Relaxed surfaces of Sc6B8NF (P3m1)

Miller indices refer to the conventional cell with roughly a = 3.2 Å, c = 20.1 Å. A slab's termination, or an adsorbate's site, needn't be the most stable one. Unless it was free, the lattice is the bulk crystal's, which may come from another functional.

A (0001) slab (8 B, 1 F, 1 N and 6 Sc atoms), relaxed in r2SCAN with the first 8 atoms held:
16
Lattice="3.1567 0 0 -1.5783 2.7338 0 0 0 32.7822" pbc="T T F"
B 1.578 0.911 12.704
B 0 1.823 12.703
Sc 0 0 14.453
B 1.578 0.911 16.227
B 0 1.823 16.226
Sc 0 0 17.98
B 1.578 0.911 19.727
B 0 1.823 19.763
Sc 0 0 7.45
B 1.578 0.911 9.164
B 0 1.823 9.164
Sc 0 0 10.943
Sc 0 0 21.498
N 1.578 0.911 22.904
Sc 0 1.823 24.029
F 0 0 25.215

A (11-20) slab (56 B, 7 F, 7 N and 42 Sc atoms), relaxed in r2SCAN:
112
Lattice="5.4675 0 0 0 20.0563 0 0 0 24.3701" pbc="T T F"
F 1.088 18.366 6.597
Sc 0.125 0.114 7.258
Sc 1.918 16.568 7.324
Sc 0.018 3.439 7.39
Sc 5.448 6.996 7.396
Sc 5.394 10.545 7.392
Sc 5.176 14.034 7.392
N 3.642 15.581 7.506
B 1.966 1.626 7.609
B 3.617 1.626 7.587
B 1.835 12.338 7.627
B 3.47 12.303 7.62
B 1.929 5.222 7.65
B 3.547 5.231 7.652
B 1.885 8.755 7.651
B 3.508 8.766 7.652
N 0.868 15.538 8.867
B 0.94 1.656 9.029
B 4.621 1.682 9.017
Sc 2.762 3.421 9.05
B 0.893 5.21 9.03
B 4.582 5.212 9.03
B 0.851 8.771 9.031
B 4.539 8.771 9.034
B 0.811 12.301 9.016
B 4.496 12.335 9.046
Sc 2.647 14.109 9.003
Sc 4.526 16.648 8.966
F 2.591 17.837 8.955
Sc 2.822 19.99 9.033
Sc 2.716 6.99 9.086
Sc 2.671 10.553 9.064
Sc 0.018 19.997 10.53
B 1.857 1.634 10.62
B 3.684 1.638 10.62
Sc 0.02 3.428 10.601
B 1.828 5.209 10.629
B 3.644 5.21 10.63
Sc 5.451 6.985 10.607
B 1.789 8.769 10.631
B 3.606 8.769 10.631
Sc 5.415 10.544 10.608
B 3.578 12.299 10.624
B 1.76 12.351 10.621
Sc 5.408 14.067 10.589
N 3.619 15.511 10.572
Sc 1.775 16.522 10.573
F 0.051 17.873 10.77
B 0.936 1.632 12.185
B 4.604 1.632 12.185
Sc 2.755 3.409 12.185
B 0.903 5.206 12.185
B 4.567 5.204 12.185
Sc 2.717 6.98 12.185
B 0.865 8.774 12.185
B 4.53 8.774 12.185
Sc 2.684 10.546 12.185
B 0.839 12.304 12.185
B 4.5 12.342 12.185
Sc 2.668 14.063 12.185
N 0.869 15.458 12.185
Sc 4.521 16.522 12.185
F 2.665 17.86 12.185
Sc 2.773 19.989 12.185
F 0.051 17.873 13.6
B 3.684 1.638 13.75
B 1.828 5.209 13.741
B 3.644 5.21 13.74
B 1.789 8.769 13.739
B 3.606 8.769 13.74
B 3.578 12.299 13.746
B 1.76 12.351 13.749
B 1.857 1.634 13.751
Sc 0.02 3.428 13.769
Sc 5.451 6.985 13.763
Sc 5.415 10.544 13.762
Sc 5.408 14.067 13.781
N 3.619 15.511 13.798
Sc 1.775 16.522 13.797
Sc 0.018 19.997 13.84
B 0.94 1.656 15.341
Sc 2.762 3.421 15.32
B 0.893 5.21 15.34
B 4.582 5.212 15.34
Sc 2.716 6.99 15.284
B 0.851 8.771 15.339
B 4.539 8.771 15.336
Sc 2.671 10.553 15.306
B 4.496 12.335 15.324
Sc 2.822 19.99 15.337
B 4.621 1.682 15.353
B 0.811 12.301 15.354
Sc 2.647 14.109 15.367
Sc 4.526 16.648 15.404
F 2.591 17.837 15.415
N 0.868 15.538 15.503
B 1.929 5.222 16.72
B 3.547 5.231 16.718
B 1.885 8.755 16.719
B 3.508 8.766 16.718
B 1.835 12.338 16.743
B 1.966 1.626 16.761
B 3.617 1.626 16.783
B 3.47 12.303 16.75
N 3.642 15.581 16.864
Sc 0.018 3.439 16.98
Sc 5.448 6.996 16.974
Sc 5.394 10.545 16.978
Sc 5.176 14.034 16.978
Sc 1.918 16.568 17.046
Sc 0.125 0.114 17.112
F 1.088 18.366 17.773

A (10-13) slab (40 B, 5 F, 5 N and 30 Sc atoms), relaxed in r2SCAN with the first 32 atoms held:
80
Lattice="3.1567 0 0 1.5783 21.6683 0 0 0 28.2534" pbc="T T F"
B 3.157 2.104 12.021
B 1.578 9.64 12.149
Sc 1.578 0.118 12.194
Sc 3.157 7.678 12.331
B 1.578 19.806 12.368
B 1.578 5.709 12.511
F 1.578 15.518 12.584
Sc 3.157 13.916 12.913
B 3.157 19.462 13.212
B 3.157 5.365 13.355
N 1.578 12.587 13.354
Sc 1.578 17.53 13.407
Sc 1.578 3.378 13.527
B 3.157 1.414 13.708
Sc 3.157 10.926 13.66
B 1.578 8.983 13.85
B 1.578 1.07 14.552
B 3.157 8.605 14.679
Sc 1.578 20.751 14.724
Sc 1.578 6.643 14.862
B 3.157 18.771 14.899
B 3.157 4.674 15.041
F 3.157 14.483 15.114
Sc 1.578 12.882 15.444
B 1.578 18.427 15.743
B 1.578 4.33 15.885
N 3.157 11.552 15.885
Sc 3.157 16.495 15.937
Sc 3.157 2.343 16.057
B 1.578 0.379 16.238
Sc 1.578 9.891 16.19
B 3.157 7.949 16.38
F 1.578 17.766 7.117
B 1.578 7.5 7.782
Sc 3.157 16.433 8.058
B 3.157 7.352 8.189
N 1.578 15.048 8.335
Sc 1.578 5.212 8.41
Sc 1.578 19.531 8.402
Sc 3.157 13.112 8.601
B 3.157 3.498 8.887
B 1.578 11.324 8.985
B 1.578 3.097 9.535
B 3.157 10.838 9.621
Sc 3.157 1.147 9.655
Sc 1.578 8.861 9.75
B 3.157 20.813 9.857
B 3.157 6.722 9.967
Sc 1.578 14.991 10.414
F 3.157 16.495 10.421
B 1.578 20.491 10.671
B 1.578 6.407 10.787
N 3.157 13.662 10.824
Sc 3.157 18.584 10.82
Sc 3.157 4.429 11.048
B 1.578 2.397 11.198
Sc 1.578 12.003 11.195
B 3.157 10.042 11.328
B 3.157 0.077 17.064
B 1.578 7.554 17.18
Sc 3.157 19.705 17.201
Sc 3.157 5.594 17.32
B 1.578 17.726 17.438
B 1.578 3.629 17.565
Sc 3.157 11.741 18.124
B 3.157 17.391 18.257
B 3.157 3.309 18.357
N 1.578 10.367 18.425
Sc 1.578 15.348 18.461
Sc 1.578 1.333 18.606
Sc 3.157 8.798 18.681
F 1.578 13.229 18.741
B 1.578 21.031 18.732
B 1.578 6.835 18.865
B 3.157 20.621 19.37
B 3.157 6.405 19.53
Sc 1.578 18.873 19.829
Sc 1.578 4.635 19.876
B 3.157 16.734 20.011
B 1.578 16.574 20.421

A (01-13) slab (40 B, 5 F, 5 N and 30 Sc atoms), relaxed in r2SCAN with the first 40 atoms held:
80
Lattice="3.1567 0 0 -1.5783 21.6683 0 0 0 29.8294" pbc="T T F"
B 1.578 15.158 12.081
B 0 7.623 12.209
Sc 1.578 19.78 12.161
Sc 0 17.134 12.258
Sc 1.578 9.586 12.391
Sc 0 2.07 12.511
B 0 11.572 12.563
B 1.578 4.001 12.706
F 0 0.058 13.334
B 1.578 11.918 13.406
N 0 19.14 13.407
B 0 4.347 13.549
Sc 0 13.886 13.586
Sc 1.578 6.326 13.724
B 1.578 15.882 13.754
B 0 8.312 13.896
B 0 16.193 14.612
B 1.578 8.657 14.74
Sc 0 20.814 14.691
Sc 1.578 18.169 14.788
Sc 0 10.621 14.921
Sc 1.578 3.105 15.041
B 1.578 12.607 15.093
B 0 5.036 15.236
F 1.578 1.092 15.864
B 0 12.953 15.936
N 1.578 20.175 15.937
B 1.578 5.382 16.079
Sc 1.578 14.921 16.116
Sc 0 7.361 16.254
B 0 16.916 16.285
B 1.578 9.347 16.427
B 1.578 17.227 17.142
Sc 0 0.181 17.221
B 0 9.692 17.27
Sc 0 19.203 17.319
Sc 1.578 11.656 17.451
Sc 0 4.139 17.572
B 0 13.642 17.624
B 1.578 6.071 17.766
Sc 0 0.225 7.259
B 1.578 1.74 7.921
F 1.578 20.004 8.377
B 0 2.193 8.593
Sc 1.578 4.263 8.636
B 0 6.112 9.051
Sc 0 18.817 9.567
B 1.578 6.541 9.673
Sc 0 8.566 9.802
Sc 1.578 1.061 10.128
B 0 2.975 10.206
B 1.578 10.431 10.217
N 1.578 18.224 10.746
F 0 20.644 10.71
B 0 10.853 10.847
B 1.578 3.337 11.034
Sc 1.578 12.879 11.003
Sc 0 5.279 11.243
B 1.578 7.307 11.371
B 0 14.725 11.428
B 0 6.496 18.413
B 1.578 13.94 18.457
N 0 21.326 18.528
Sc 0 15.96 18.593
Sc 1.578 8.369 18.832
B 1.578 17.929 18.804
B 0 10.396 18.988
F 0 2.618 19.147
B 1.578 10.811 19.619
B 0 18.219 19.652
Sc 1.578 20.219 19.804
Sc 1.578 1.244 19.997
Sc 0 12.676 20.032
B 1.578 14.683 20.147
B 0 15.103 20.772
N 0 0.457 21.143
Sc 1.578 16.921 21.209
B 0 18.936 21.307
B 1.578 19.308 22.01
Sc 0 21.049 22.383

A (01-13) slab (56 B, 7 F, 7 N and 42 Sc atoms), relaxed in r2SCAN with the first 40 atoms held:
112
Lattice="3.1567 0 0 -1.5783 21.6683 0 0 0 34.8902" pbc="T T F"
B 0 16.193 14.612
B 1.578 8.657 14.74
Sc 0 20.814 14.691
Sc 1.578 18.169 14.788
Sc 0 10.621 14.921
Sc 1.578 3.105 15.041
B 1.578 12.607 15.093
B 0 5.036 15.236
F 1.578 1.092 15.864
B 0 12.953 15.936
N 1.578 20.175 15.937
B 1.578 5.382 16.079
Sc 1.578 14.921 16.116
Sc 0 7.361 16.254
B 0 16.916 16.285
B 1.578 9.347 16.427
B 1.578 17.227 17.142
Sc 0 0.181 17.221
B 0 9.692 17.27
Sc 0 19.203 17.319
Sc 1.578 11.656 17.451
Sc 0 4.139 17.572
B 0 13.642 17.624
B 1.578 6.071 17.766
F 0 2.127 18.394
B 1.578 13.988 18.467
N 0 21.209 18.467
B 0 6.416 18.609
Sc 0 15.955 18.647
Sc 1.578 8.396 18.785
B 1.578 17.951 18.815
B 0 10.381 18.957
B 0 18.262 19.673
Sc 1.578 1.215 19.752
B 1.578 10.727 19.8
Sc 1.578 20.238 19.849
Sc 0 12.691 19.982
Sc 1.578 5.174 20.102
B 1.578 14.676 20.154
B 0 7.105 20.297
Sc 0 0.154 7.287
B 1.578 1.666 7.972
F 1.578 19.813 8.192
B 0 2.118 8.633
Sc 1.578 4.204 8.669
B 0 6.064 9.072
Sc 0 18.711 9.467
B 1.578 6.501 9.689
Sc 0 8.527 9.831
Sc 1.578 0.986 10.193
B 0 2.92 10.239
B 1.578 10.409 10.253
F 0 20.523 10.453
N 1.578 18.156 10.682
B 0 10.833 10.861
Sc 1.578 12.847 11.015
B 1.578 3.28 11.07
Sc 0 5.249 11.266
B 1.578 7.282 11.384
B 0 14.677 11.443
Sc 1.578 19.835 12.041
B 1.578 15.101 12.069
Sc 0 17.087 12.128
B 0 7.614 12.213
Sc 1.578 9.56 12.438
Sc 0 2.031 12.532
B 0 11.596 12.581
B 1.578 3.969 12.745
N 0 19.188 13.304
B 1.578 11.913 13.404
B 0 4.33 13.573
Sc 0 13.871 13.641
Sc 1.578 6.319 13.727
F 0 0.344 13.789
B 1.578 15.914 13.755
B 0 8.306 13.907
F 1.578 3.115 20.675
N 0 0.638 21.018
B 0 15.026 20.983
B 1.578 7.416 21.133
Sc 1.578 16.999 21.177
Sc 0 9.455 21.255
B 0 19.015 21.327
B 1.578 11.413 21.487
Sc 0 2.439 22.248
B 1.578 19.33 22.172
B 0 11.732 22.313
Sc 0 21.334 22.363
Sc 1.578 13.753 22.452
B 0 15.708 22.676
Sc 0 6.302 22.753
B 1.578 8.204 22.831
B 0 8.637 23.448
N 1.578 1.851 23.538
B 1.578 16.024 23.502
Sc 0 18.071 23.631
B 1.578 20.053 23.833
Sc 1.578 10.478 23.877
B 0 12.489 24.022
F 0 4.969 24.465
B 1.578 12.911 24.637
B 0 20.358 24.673
Sc 0 0.733 24.812
Sc 1.578 3.456 25.025
Sc 0 14.773 25.064
B 1.578 16.788 25.194
B 0 17.212 25.806
N 0 2.61 26.155
Sc 1.578 19.06 26.224
B 0 21.083 26.324
B 1.578 21.455 27.016
Sc 1.578 1.54 27.382

A (10-11) slab (32 B, 4 F, 4 N and 24 Sc atoms), relaxed in r2SCAN with the first 25 atoms held:
64
Lattice="3.1567 0 0 1.5783 20.2417 0 0 0 27.1107" pbc="T T F"
B 1.578 11.55 11.535
Sc 3.157 6.201 11.725
B 1.578 0.837 11.914
N 1.578 14.704 11.965
Sc 3.157 9.696 12.201
B 1.578 4.344 12.392
Sc 3.157 13.173 12.675
B 3.157 0.715 12.817
B 1.578 7.834 12.867
F 3.157 16.98 13.194
B 3.157 4.222 13.295
B 1.578 11.34 13.345
Sc 3.157 19.135 13.488
B 3.157 7.712 13.771
Sc 1.578 15.512 13.914
Sc 1.578 2.341 13.958
B 3.157 11.18 14.243
Sc 1.578 5.832 14.434
B 3.157 0.468 14.622
N 3.157 14.335 14.673
Sc 1.578 9.326 14.91
B 3.157 3.975 15.1
Sc 1.578 12.803 15.384
B 1.578 0.346 15.525
B 3.157 7.465 15.576
F 3.157 17.734 7.363
B 1.578 8.51 7.851
Sc 3.157 19.786 8.142
B 3.157 8.455 8.291
Sc 1.578 3.065 8.639
Sc 1.578 16.7 8.62
Sc 1.578 6.469 9.052
B 3.157 1.189 9.217
N 3.157 15.391 9.243
Sc 1.578 10.174 9.539
B 3.157 4.65 9.735
Sc 1.578 13.673 9.954
B 1.578 1.075 10.09
B 3.157 8.208 10.164
B 1.578 4.548 10.605
B 3.157 11.779 10.684
Sc 1.578 19.503 10.701
F 1.578 17.376 10.902
B 1.578 8.081 11.046
Sc 3.157 2.692 11.247
Sc 3.157 15.918 11.257
B 1.578 3.895 15.996
B 3.157 10.959 16.064
Sc 1.578 18.61 16.171
B 1.578 7.354 16.408
Sc 3.157 1.978 16.656
Sc 3.157 15.153 16.746
B 1.578 10.755 16.944
Sc 3.157 5.598 17.107
F 1.578 16.7 17.071
B 1.578 0.023 17.358
N 1.578 13.889 17.388
Sc 3.157 8.878 17.578
B 1.578 20.192 17.819
B 1.578 3.687 17.886
Sc 3.157 12.505 17.996
B 3.157 3.616 18.347
B 1.578 10.568 18.821
B 3.157 10.541 19.28

A (10-11) slab (48 B, 6 F, 6 N and 36 Sc atoms), relaxed in r2SCAN with the first 25 atoms held:
96
Lattice="3.1567 0 0 1.5783 20.2417 0 0 0 32.5281" pbc="T T F"
B 3.157 11.18 14.243
Sc 1.578 5.832 14.434
B 3.157 0.468 14.622
N 3.157 14.335 14.673
Sc 1.578 9.326 14.91
B 3.157 3.975 15.1
Sc 1.578 12.803 15.384
B 1.578 0.346 15.525
B 3.157 7.465 15.576
F 1.578 16.611 15.903
B 1.578 3.853 16.003
B 3.157 10.97 16.054
Sc 1.578 18.765 16.197
B 1.578 7.343 16.479
Sc 3.157 15.143 16.623
Sc 3.157 1.972 16.667
B 1.578 10.811 16.952
Sc 3.157 5.462 17.143
B 1.578 0.099 17.331
N 1.578 13.966 17.382
Sc 3.157 8.957 17.619
B 1.578 3.606 17.809
Sc 3.157 12.434 18.093
B 1.578 20.218 18.234
B 1.578 7.096 18.285
F 3.157 17.727 7.355
B 1.578 8.503 7.843
Sc 3.157 19.767 8.155
B 3.157 8.449 8.278
Sc 1.578 16.695 8.611
Sc 1.578 3.038 8.653
Sc 1.578 6.454 9.043
B 3.157 1.161 9.237
N 3.157 15.385 9.234
Sc 1.578 10.184 9.524
B 3.157 4.629 9.744
Sc 1.578 13.678 9.937
B 1.578 1.042 10.109
B 3.157 8.206 10.148
B 1.578 4.53 10.614
B 3.157 11.796 10.669
Sc 1.578 19.474 10.722
F 1.578 17.357 10.92
B 1.578 8.085 11.031
Sc 3.157 15.906 11.245
Sc 3.157 2.667 11.264
B 1.578 11.599 11.526
Sc 3.157 6.198 11.705
B 1.578 0.781 11.931
N 1.578 14.686 11.951
Sc 3.157 9.723 12.164
B 1.578 4.321 12.409
Sc 3.157 13.191 12.664
B 3.157 0.678 12.821
B 1.578 7.839 12.85
F 3.157 16.989 13.218
B 3.157 4.214 13.301
B 1.578 11.351 13.348
Sc 3.157 19.129 13.546
B 3.157 7.718 13.751
Sc 1.578 15.505 13.922
Sc 1.578 2.327 13.969
F 3.157 16.302 18.354
B 3.157 3.481 18.716
B 1.578 10.625 18.771
Sc 3.157 18.354 18.987
B 3.157 6.995 19.162
Sc 1.578 1.589 19.418
Sc 1.578 14.897 19.364
B 3.157 10.485 19.663
Sc 1.578 5.103 19.836
B 1.578 19.93 20.059
N 3.157 13.728 20.163
Sc 1.578 8.627 20.316
B 3.157 3.268 20.535
Sc 1.578 12.141 20.817
B 3.157 6.768 20.93
B 3.157 19.78 20.953
B 1.578 3.17 21.422
B 3.157 10.267 21.479
Sc 1.578 17.849 21.616
B 1.578 6.648 21.782
Sc 3.157 1.243 22.094
Sc 3.157 14.475 22.22
B 1.578 10.054 22.353
Sc 3.157 4.895 22.509
F 1.578 15.989 22.608
N 1.578 13.183 22.832
B 3.157 19.513 22.802
Sc 3.157 8.166 22.967
B 1.578 2.981 23.307
B 1.578 19.454 23.259
Sc 3.157 11.795 23.424
B 3.157 2.916 23.763
B 1.578 9.845 24.228
B 3.157 9.811 24.686

A (11-21) slab (56 B, 7 F, 7 N and 42 Sc atoms), relaxed in r2SCAN with the first 43 atoms held:
112
Lattice="5.4675 0 0 2.7338 20.1183 0 0 0 25.8079" pbc="T T F"
B 0.911 1.339 10.902
B 4.556 1.338 10.902
Sc 2.734 3.099 11.041
B 0.911 4.867 11.18
B 4.556 4.866 11.18
Sc 2.734 6.61 11.317
B 4.556 8.378 11.456
B 6.379 8.379 11.456
Sc 2.734 10.127 11.594
B 4.556 11.904 11.734
B 6.379 11.868 11.731
Sc 2.734 13.625 11.869
N 6.379 15.042 11.98
Sc 4.556 16.103 12.064
F 2.734 17.456 12.17
Sc 2.734 19.623 12.341
B 1.823 1.214 12.475
B 3.645 1.215 12.476
Sc 5.468 2.975 12.614
B 1.823 4.742 12.753
B 3.645 4.743 12.753
Sc 5.468 6.486 12.89
B 1.823 8.254 13.029
B 3.645 8.255 13.03
Sc 5.468 10.003 13.167
B 3.645 11.744 13.304
B 1.823 11.781 13.307
Sc 5.468 13.501 13.442
N 3.645 14.918 13.554
Sc 7.29 15.979 13.637
F 5.468 17.332 13.744
Sc 5.468 19.5 13.914
B 0.911 1.091 14.049
B 4.556 1.09 14.049
Sc 2.734 2.851 14.188
B 0.911 4.619 14.327
B 4.556 4.618 14.327
Sc 2.734 6.363 14.464
B 4.556 8.13 14.603
B 6.379 8.131 14.603
Sc 2.734 9.879 14.741
B 6.379 11.62 14.878
B 4.556 11.657 14.881
Sc 2.71 0.185 7.471
F 5.204 18.2 7.632
Sc 2.734 3.331 7.803
B 0.832 1.518 7.871
B 4.627 1.51 7.871
Sc 2.731 6.867 8.092
B 0.809 5.097 8.218
B 4.656 5.099 8.217
Sc 2.708 10.385 8.369
B 4.649 8.601 8.489
B 6.278 8.606 8.491
B 6.258 12.108 8.748
Sc 2.522 13.813 8.667
B 4.621 12.148 8.754
Sc 4.788 16.432 8.767
N 6.424 15.326 8.905
F 2.928 17.77 9.125
Sc 2.738 19.874 9.24
B 1.833 1.417 9.348
B 3.631 1.418 9.346
Sc 5.465 3.191 9.466
B 1.845 4.971 9.593
B 3.621 4.973 9.593
Sc 5.465 6.733 9.784
B 1.84 8.503 9.874
B 3.617 8.503 9.87
Sc 5.452 10.261 10.05
B 3.603 11.997 10.143
B 1.82 12.032 10.174
Sc 5.434 13.807 10.277
N 3.688 15.209 10.262
Sc 7.372 16.283 10.394
F 5.48 17.588 10.474
Sc 5.474 19.741 10.792
Sc 2.747 13.396 15.018
N 6.424 14.814 15.134
Sc 4.598 15.918 15.245
F 2.789 17.235 15.21
Sc 2.721 19.37 15.467
B 1.833 0.936 15.629
B 3.62 0.94 15.634
Sc 5.461 2.696 15.754
B 1.844 4.483 15.912
B 3.619 4.483 15.913
Sc 5.465 6.251 16.001
B 1.842 8.016 16.187
B 3.62 8.015 16.189
Sc 5.461 9.786 16.296
B 1.831 11.567 16.449
B 3.612 11.526 16.469
Sc 5.463 13.357 16.622
Sc 7.368 15.824 16.761
N 3.714 14.765 16.868
B 0.826 0.813 17.065
B 4.62 0.793 17.074
B 0.808 4.385 17.288
B 4.654 4.387 17.289
Sc 2.728 2.584 17.419
Sc 5.415 19.439 17.459
B 4.651 7.899 17.57
B 6.28 7.9 17.569
Sc 2.732 6.128 17.69
B 4.637 11.462 17.85
B 6.263 11.443 17.859
Sc 2.716 9.657 17.964
Sc 2.555 13.174 18.188
N 6.49 14.71 18.194
Sc 4.892 15.886 18.354
F 5.064 17.89 18.848

A (11-22) slab (56 B, 7 F, 7 N and 42 Sc atoms), relaxed in r2SCAN with the first 40 atoms held:
112
Lattice="5.4675 0 0 0 20.3032 0 0 0 25.7354" pbc="T T F"
Sc 2.734 19.567 11.039
Sc 0 9.912 11.117
B 0.911 0.958 11.305
B 4.556 0.957 11.305
B 3.645 11.637 11.388
B 1.823 11.673 11.394
Sc 2.734 2.702 11.58
Sc 0 13.378 11.662
B 0.911 4.454 11.856
B 4.556 4.454 11.855
N 3.645 14.783 11.883
Sc 1.823 15.834 12.049
Sc 2.734 6.182 12.127
F 0 17.175 12.26
B 0.911 7.935 12.403
B 4.556 7.933 12.403
Sc 0 19.322 12.598
Sc 2.734 9.666 12.676
B 1.823 0.712 12.864
B 3.645 0.713 12.864
B 0.911 11.392 12.947
B 4.556 11.428 12.953
Sc 0 2.457 13.139
Sc 2.734 13.133 13.221
B 1.823 4.208 13.415
B 3.645 4.209 13.415
N 0.911 14.537 13.442
Sc 4.556 15.588 13.608
Sc 0 5.937 13.687
F 2.734 16.929 13.819
B 1.823 7.688 13.962
B 3.645 7.689 13.962
Sc 0 9.421 14.235
Sc 2.734 19.077 14.157
B 0.911 0.468 14.424
B 4.556 0.467 14.423
B 3.645 11.147 14.507
B 1.823 11.183 14.512
Sc 2.734 2.212 14.698
Sc 0 12.887 14.781
Sc 5.462 6.883 7.522
Sc 2.706 0.122 7.793
F 2.46 18.307 7.817
B 1.92 8.547 7.905
B 3.534 8.553 7.908
Sc 5.438 10.399 7.949
B 0.827 1.415 8.292
B 4.629 1.408 8.292
Sc 2.732 3.263 8.361
B 1.886 12.139 8.438
B 3.519 12.099 8.432
Sc 5.255 13.801 8.487
N 3.687 15.308 8.83
Sc 2.056 16.429 8.794
B 0.844 5.028 8.865
B 4.618 5.029 8.866
Sc 2.729 6.569 9.011
B 0.884 8.41 9.295
B 4.568 8.41 9.299
F 0.186 17.739 9.261
Sc 0.004 19.84 9.513
Sc 2.716 10.136 9.564
B 1.828 1.175 9.756
B 3.634 1.174 9.753
B 0.869 11.881 9.814
B 4.552 11.912 9.849
Sc 5.465 2.983 9.996
Sc 2.7 13.681 10.084
N 0.958 15.085 10.178
B 1.819 4.656 10.302
B 3.644 4.657 10.302
Sc 4.639 16.137 10.395
Sc 5.466 6.46 10.622
F 2.756 17.444 10.572
B 1.832 8.172 10.866
B 3.629 8.173 10.865
B 0.897 3.956 14.969
B 4.568 3.955 14.969
N 3.687 14.308 15.01
Sc 2.731 5.654 15.247
Sc 1.861 15.399 15.206
F 0.058 16.717 15.276
B 0.888 7.458 15.528
B 4.575 7.46 15.526
Sc 5.454 18.825 15.697
Sc 2.726 9.224 15.772
B 1.832 0.185 15.986
B 3.62 0.19 15.992
B 0.879 10.93 16.084
B 4.562 10.971 16.069
Sc 5.461 1.886 16.222
Sc 2.725 12.745 16.381
B 1.837 3.65 16.534
B 3.624 3.652 16.535
N 0.98 14.129 16.737
Sc 4.631 15.187 16.708
Sc 5.465 5.529 16.899
B 1.933 7.253 16.881
B 3.53 7.255 16.88
Sc 5.448 8.977 17.421
B 0.828 20.236 17.412
B 4.615 20.217 17.42
B 3.527 10.747 17.47
B 1.902 10.768 17.461
Sc 2.682 18.746 17.698
B 0.768 3.473 17.791
B 4.692 3.476 17.791
Sc 2.728 1.705 17.862
Sc 5.287 12.438 17.931
N 3.757 13.968 18.053
Sc 2.159 15.125 18.307
F 2.329 17.085 18.951

A (11-24) slab (56 B, 7 F, 7 N and 42 Sc atoms), relaxed in r2SCAN with the first 42 atoms held:
112
Lattice="5.4675 0 0 0 21.0265 0 0 0 25.3564" pbc="T T F"
F 0 17.058 10.717
Sc 2.734 1.899 10.909
B 1.823 7.423 10.993
B 3.645 7.425 10.994
Sc 2.734 12.918 11.068
B 0.911 3.59 11.441
B 4.556 3.59 11.441
Sc 0 19.131 11.369
Sc 0 9.097 11.52
N 0.911 14.274 11.495
Sc 4.556 15.289 11.815
B 1.823 20.766 11.884
B 3.645 20.767 11.884
Sc 2.734 5.258 11.967
B 3.645 10.763 12.045
B 1.823 10.798 12.056
F 2.734 16.584 12.222
Sc 0 1.425 12.414
B 4.556 6.949 12.499
B 0.911 6.951 12.499
Sc 0 12.444 12.574
B 1.823 3.116 12.947
B 3.645 3.116 12.947
Sc 2.734 18.657 12.875
Sc 2.734 8.623 13.026
N 3.645 13.8 13.001
Sc 1.823 14.815 13.32
B 0.911 20.293 13.39
B 4.556 20.292 13.39
Sc 0 4.785 13.472
B 0.911 10.289 13.55
B 4.556 10.324 13.561
F 0 16.11 13.728
Sc 2.734 0.951 13.92
B 1.823 6.476 14.004
B 3.645 6.477 14.005
Sc 2.734 11.97 14.079
Sc 0 18.183 14.38
B 0.911 2.642 14.452
B 4.556 2.642 14.452
Sc 0 8.149 14.531
N 0.911 13.326 14.506
Sc 5.465 6.611 7.513
B 0.728 12.13 7.826
B 4.65 12.165 7.812
Sc 2.731 2.909 7.951
F 5.19 18.394 8.002
B 1.928 8.196 8.141
B 3.528 8.197 8.146
Sc 2.519 13.799 8.054
Sc 5.444 20.479 8.284
Sc 5.444 9.982 8.408
B 0.85 4.54 8.549
B 4.615 4.538 8.548
N 0.95 15.279 8.564
Sc 4.791 16.394 8.731
Sc 2.731 6.086 8.944
B 1.878 0.742 8.952
B 3.583 0.746 8.957
B 3.598 11.752 9.043
B 1.812 11.776 9.078
F 2.927 17.61 9.332
Sc 5.467 2.387 9.399
B 0.887 7.86 9.487
B 4.571 7.857 9.49
Sc 5.441 13.491 9.594
N 3.689 14.843 9.862
Sc 2.737 19.659 9.852
B 1.819 4.024 9.951
B 3.647 4.025 9.951
Sc 2.724 9.59 9.984
Sc 1.911 15.847 10.245
B 0.914 0.192 10.383
B 4.552 0.191 10.386
Sc 0 5.743 10.495
B 0.891 11.225 10.546
B 4.554 11.273 10.556
Sc 4.566 14.291 14.904
B 1.822 19.824 14.89
B 3.642 19.822 14.888
Sc 2.732 4.308 14.992
B 1.814 9.867 15.048
B 3.636 9.825 15.051
F 2.759 15.594 15.339
Sc 5.466 0.397 15.38
B 0.891 6.025 15.506
B 4.57 6.024 15.504
Sc 5.453 11.434 15.598
Sc 2.73 17.704 15.839
B 1.837 2.136 15.937
B 3.629 2.136 15.937
Sc 2.723 7.784 16.049
N 3.686 12.78 16.155
B 0.894 19.289 16.336
B 4.567 19.287 16.334
B 0.833 9.282 16.437
Sc 1.843 13.796 16.405
B 4.59 9.308 16.453
Sc 5.466 3.938 16.589
B 3.53 5.678 16.847
F 0.038 14.95 16.834
B 1.929 5.677 16.851
Sc 2.731 0.112 17.031
B 0.768 1.767 17.15
B 4.697 1.767 17.15
Sc 2.548 10.879 17.155
N 0.956 12.308 17.423
Sc 5.459 7.273 17.498
B 3.508 18.949 17.648
B 1.949 18.944 17.651
Sc 4.776 13.212 17.922
Sc 5.459 18.022 18.076
